Relaxed point defects in SiGe2Be3As6 (Fdd2)

Each is one defect in a periodic cell, named by the atoms that it adds and removes. Nearby atoms may have rearranged, and its site needn't be the most stable one. Unless it was free, the lattice is the bulk crystal's, which may come from another functional.

One interstitial H atom (As36Be18Ge12HSi6, charge +1), loosely relaxed in HSE06:
73
Lattice="0 0 10.7408 -11.3759 0 5.3704 0 -11.386 5.3704" pbc="T T T"
As -0.092 -1.91 1.359
Be -1.901 -1.897 2.702
As -1.988 -3.72 4.029
As -1.831 -0.117 4.082
Ge -3.821 -7.581 5.427
Ge -7.544 -3.792 5.4
Be -3.787 -3.777 5.391
As -3.913 -9.606 6.738
As -3.895 -1.951 6.699
As -7.458 -1.77 6.727
As -7.618 -5.803 6.753
As -0.059 -5.816 6.762
As -3.719 -5.559 6.771
Ge -1.89 -1.84 8.048
Be -5.692 -9.472 8.078
Ge -1.904 -9.508 8.068
Si -5.672 -5.679 8.089
Be -1.88 -5.69 8.067
Be -9.387 -5.645 8.094
Ge -9.45 -1.858 8.079
Be -5.676 -1.895 8.077
As -5.587 -7.646 9.392
As -9.592 -7.472 9.399
As -2.017 -7.482 9.404
As -9.359 -3.872 9.422
As -1.799 -3.867 9.374
As -5.776 -3.718 9.397
As -5.621 -0.111 9.446
As -5.751 -11.25 9.452
Ge -0.011 -7.697 10.718
Be -11.367 -0.019 10.741
Si -11.368 -11.351 10.758
Be -7.577 -11.372 10.754
Si -3.793 -11.374 10.761
Be -11.375 -7.593 10.758
Ge -7.585 -7.558 10.761
Be -3.796 -7.604 10.759
Ge -11.363 -3.813 10.768
Be -7.569 -3.769 10.764
Ge -3.78 -3.79 10.774
H -0.548 -4.832 11.227
As -0.11 -9.652 12.117
As -7.692 -9.584 12.091
As -11.27 -9.404 12.082
As -3.692 -9.417 12.079
As -3.865 -5.814 12.124
As -7.522 -5.558 12.135
As -7.671 -1.947 12.076
As -11.255 -1.79 12.09
As -3.68 -1.772 12.101
Be -9.471 -9.474 13.437
Ge -5.693 -9.495 13.446
Be -1.908 -9.481 13.443
Si -9.482 -5.694 13.443
Be -5.691 -5.683 13.439
Be -9.461 -1.88 13.427
Si -1.989 -5.731 13.542
Ge -5.678 -1.865 13.453
As -9.518 -3.717 14.734
As -1.959 -11.253 14.824
As -9.532 -11.248 14.82
As -9.363 -7.654 14.763
As -1.822 -7.692 14.811
As -5.794 -7.473 14.779
As -5.563 -3.893 14.776
As -9.408 -0.112 14.823
Be -11.329 -3.502 15.954
Si -7.573 -11.373 16.134
Be -3.794 -11.379 16.121
Be -7.574 -7.593 16.128
As -7.476 -9.412 17.445
As -11.339 -5.821 17.663
Ge -9.471 -9.503 18.813

One interstitial H atom (As36Be18Ge12HSi6, atomic moments summing to 0.6 μB), loosely relaxed in HSE06:
73
Lattice="0 0 10.7408 -11.3759 0 5.3704 0 -11.386 5.3704" pbc="T T T"
Si -0.008 -0.015 0.011
As -0.108 -1.98 1.319
Be -1.916 -1.894 2.673
H -0.196 -5.67 3.919
As -2.056 -3.655 4.036
As -1.841 -0.132 4.065
Be -0.029 -7.641 5.386
Be -3.825 -3.774 5.391
Ge -0.033 -3.791 5.385
Be -7.59 -0.015 5.368
Si -3.804 -0.014 5.375
Be -0.008 -0.009 5.374
As -3.922 -9.63 6.724
As -7.625 -5.833 6.734
As -0.062 -5.826 6.737
As -3.722 -5.581 6.737
As -3.906 -1.961 6.707
As -7.484 -1.802 6.713
Be -9.462 -5.707 8.02
Be -5.693 -9.496 8.07
Ge -1.909 -9.521 8.058
Si -5.675 -5.7 8.071
Be -1.888 -5.708 8.059
Ge -9.482 -1.892 8.067
Be -5.694 -1.912 8.063
Ge -1.896 -1.895 8.065
As -5.763 -11.281 9.436
As -5.588 -7.663 9.383
As -9.612 -7.486 9.378
As -2.026 -7.499 9.379
As -9.403 -3.922 9.382
As -1.817 -3.917 9.384
As -5.793 -3.737 9.375
As -5.635 -0.13 9.433
Ge -7.598 -7.581 10.742
Ge -0.014 -7.594 10.717
Be -7.593 -3.795 10.736
Be -0.012 -3.777 10.703
Si -7.59 -0.01 10.749
Be -3.806 -0.016 10.733
Be -3.786 -7.581 10.778
Ge -3.796 -3.873 10.787
As -3.702 -9.437 12.048
As -7.697 -9.611 12.07
As -0.117 -9.602 12.076
As -11.271 -9.45 12.079
As -7.497 -5.576 12.105
As -7.691 -1.974 12.057
As -11.262 -1.783 12.103
As -3.697 -1.808 12.063
As -3.757 -5.838 12.185
Be -9.473 -9.503 13.426
Ge -5.699 -9.519 13.423
Be -1.92 -9.529 13.41
Si -9.472 -5.702 13.431
Be -5.639 -5.709 13.436
Be -9.476 -1.9 13.428
Ge -5.688 -1.892 13.426
Si -1.46 -5.692 13.773
As -9.379 -7.676 14.728
As -9.58 -3.732 14.725
As -9.551 -11.273 14.81
As -1.969 -11.284 14.806
As -1.851 -7.784 14.787
As -5.815 -7.498 14.755
As -5.595 -3.912 14.762
As -9.422 -0.129 14.812
Be -7.595 -7.62 16.111
Ge -3.833 -7.609 16.137
Ge -7.59 -3.819 16.115
As -7.489 -9.434 17.436
As -11.255 -5.571 17.372
Ge -9.491 -9.516 18.804

One interstitial H atom (As36Be18Ge12HSi6, charge -1), relaxed in HSE06:
73
Lattice="0 0 10.7408 -11.3759 0 5.3704 0 -11.386 5.3704" pbc="T T T"
As -0.09 -1.988 1.295
Be -1.89 -1.912 2.656
As -2.009 -3.725 3.978
As -1.829 -0.13 4.046
Be -0.034 -7.583 5.346
Be -3.797 -3.784 5.354
Ge -0.018 -3.81 5.36
Si -11.37 -0.005 5.38
Be -7.585 -0.007 5.364
Si -3.789 -0.009 5.363
As -3.896 -9.608 6.687
As -7.65 -5.815 6.735
As -0.178 -5.798 6.699
As -3.747 -5.569 6.727
As -3.886 -1.967 6.681
As -7.483 -1.816 6.681
Be -5.67 -9.496 8.041
Ge -1.895 -9.509 8.043
Be -9.479 -5.711 8.037
Si -5.695 -5.7 8.042
Be -1.937 -5.681 8.046
Ge -9.472 -1.906 8.05
Be -5.692 -1.911 8.026
Ge -1.882 -1.889 8.051
As -5.574 -7.672 9.344
As -5.777 -3.728 9.345
As -5.75 -11.275 9.422
As -9.585 -7.485 9.394
As -1.992 -7.487 9.385
As -9.375 -3.925 9.39
As -1.782 -3.906 9.392
As -5.629 -0.134 9.421
Be -3.787 -7.605 10.712
Ge -7.564 -7.547 10.746
Be -7.563 -3.776 10.712
Ge -3.786 -3.811 10.732
Be -11.372 -0.005 10.73
Si -7.588 -0.01 10.745
Be -3.794 -0.011 10.719
As -3.692 -9.431 12.041
As -7.688 -9.591 12.069
As -0.112 -9.611 12.087
As -11.27 -9.414 12.05
As -3.843 -5.821 12.099
As -7.429 -5.526 12.082
As -7.693 -1.974 12.053
As -11.258 -1.794 12.069
As -3.691 -1.791 12.07
H -9.411 -7.346 12.21
Si -9.459 -6.088 13.14
Be -9.473 -9.482 13.441
Ge -5.694 -9.517 13.416
Be -1.907 -9.501 13.408
Be -5.655 -5.683 13.417
Si -1.892 -5.692 13.413
Be -9.488 -1.986 13.444
Ge -5.691 -1.898 13.422
As -9.582 -3.909 14.612
As -1.813 -7.673 14.709
As -9.541 -11.287 14.788
As -1.955 -11.274 14.798
As -9.37 -7.729 14.837
As -5.806 -7.488 14.751
As -5.589 -3.906 14.773
As -9.419 -0.158 14.796
Be -11.318 -3.802 16.048
Ge -11.374 -7.584 16.135
Be -7.576 -7.616 16.141
Ge -3.801 -7.578 16.095
Ge -7.65 -3.831 16.053
As -7.475 -9.443 17.442
As -11.311 -5.567 17.476
Ge -9.481 -9.52 18.814
